Relaxed structures: P-3m1 HfS2(0001) on Fm-3m Mg2Ge(110)

10 cells of HfS2(0001) on 4 of Mg2Ge(110), with [1-100] along [001]; the film is strained by +0.9% and −1.2% in the plane and +0.4% along its normal. The learned potential PET-MAD placed the film on the substrate, for up to three pairs of terminations. DFT then relaxed up to 6 Å on each side of the interface, with the rest of the substrate held and the rest of the film rigid, and the same atoms of each slab alone.

The strained slab of P-3m1 HfS2(0001) alone (40 Hf and 80 S atoms), relaxed in r2SCAN+rVV10:
120
Lattice="0 6.3425 0 -17.9393 0 0 0 0 33.6" pbc="T T F"
S -17.547 1.575 6.526
S -13.959 1.575 6.526
S -10.371 1.575 6.526
S -6.783 1.575 6.526
S -3.196 1.575 6.526
S -15.753 4.746 6.526
S -12.165 4.746 6.526
S -8.577 4.746 6.526
S -4.989 4.746 6.526
S -1.402 4.746 6.526
Hf -15.752 2.642 7.964
Hf -12.164 2.642 7.964
Hf -8.576 2.642 7.964
Hf -4.988 2.642 7.964
Hf -1.401 2.642 7.964
Hf -17.546 5.813 7.964
Hf -13.958 5.813 7.964
Hf -10.37 5.813 7.964
Hf -6.782 5.813 7.964
Hf -3.194 5.813 7.964
S -15.753 0.537 9.399
S -12.166 0.537 9.399
S -8.578 0.537 9.399
S -4.99 0.537 9.399
S -1.402 0.537 9.399
S -17.547 3.708 9.399
S -13.96 3.708 9.399
S -10.372 3.708 9.399
S -6.784 3.708 9.399
S -3.196 3.708 9.399
S -17.544 1.602 12.402
S -13.956 1.602 12.402
S -10.368 1.602 12.402
S -6.781 1.602 12.402
S -3.193 1.602 12.402
S -15.75 4.773 12.402
S -12.162 4.773 12.402
S -8.575 4.773 12.402
S -4.987 4.773 12.402
S -1.399 4.773 12.402
Hf -15.75 2.669 13.842
Hf -12.162 2.669 13.842
Hf -8.575 2.669 13.842
Hf -4.987 2.669 13.842
Hf -1.399 2.669 13.842
Hf -17.544 5.84 13.842
Hf -13.956 5.84 13.842
Hf -10.368 5.84 13.842
Hf -6.781 5.84 13.842
Hf -3.193 5.84 13.842
S -15.75 0.564 15.282
S -12.162 0.564 15.282
S -8.575 0.564 15.282
S -4.987 0.564 15.282
S -1.399 0.564 15.282
S -17.544 3.735 15.282
S -13.956 3.735 15.282
S -10.368 3.735 15.282
S -6.781 3.735 15.282
S -3.193 3.735 15.282
S -17.544 1.602 18.309
S -13.956 1.602 18.309
S -10.368 1.602 18.309
S -6.781 1.602 18.309
S -3.193 1.602 18.309
S -15.75 4.773 18.309
S -12.162 4.773 18.309
S -8.575 4.773 18.309
S -4.987 4.773 18.309
S -1.399 4.773 18.309
Hf -15.75 2.669 19.749
Hf -12.162 2.669 19.749
Hf -8.575 2.669 19.749
Hf -4.987 2.669 19.749
Hf -1.399 2.669 19.749
Hf -17.544 5.84 19.749
Hf -13.956 5.84 19.749
Hf -10.368 5.84 19.749
Hf -6.781 5.84 19.749
Hf -3.193 5.84 19.749
S -15.75 0.564 21.188
S -12.162 0.564 21.188
S -8.575 0.564 21.188
S -4.987 0.564 21.188
S -1.399 0.564 21.188
S -17.544 3.735 21.188
S -13.956 3.735 21.188
S -10.368 3.735 21.188
S -6.781 3.735 21.188
S -3.193 3.735 21.188
S -17.547 1.622 24.199
S -13.959 1.622 24.199
S -10.372 1.622 24.199
S -6.784 1.622 24.199
S -3.196 1.622 24.199
S -15.753 4.794 24.199
S -12.165 4.794 24.199
S -8.578 4.794 24.199
S -4.99 4.794 24.199
S -1.402 4.794 24.199
Hf -15.755 2.683 25.636
Hf -12.167 2.683 25.636
Hf -8.579 2.683 25.636
Hf -4.992 2.683 25.636
Hf -1.404 2.683 25.636
Hf -17.549 5.854 25.636
Hf -13.961 5.854 25.636
Hf -10.373 5.854 25.636
Hf -6.786 5.854 25.636
Hf -3.198 5.854 25.636
S -15.751 0.585 27.074
S -12.164 0.585 27.074
S -8.576 0.585 27.074
S -4.988 0.585 27.074
S -1.4 0.585 27.074
S -17.545 3.756 27.074
S -13.957 3.756 27.074
S -10.37 3.756 27.074
S -6.782 3.756 27.074
S -3.194 3.756 27.074
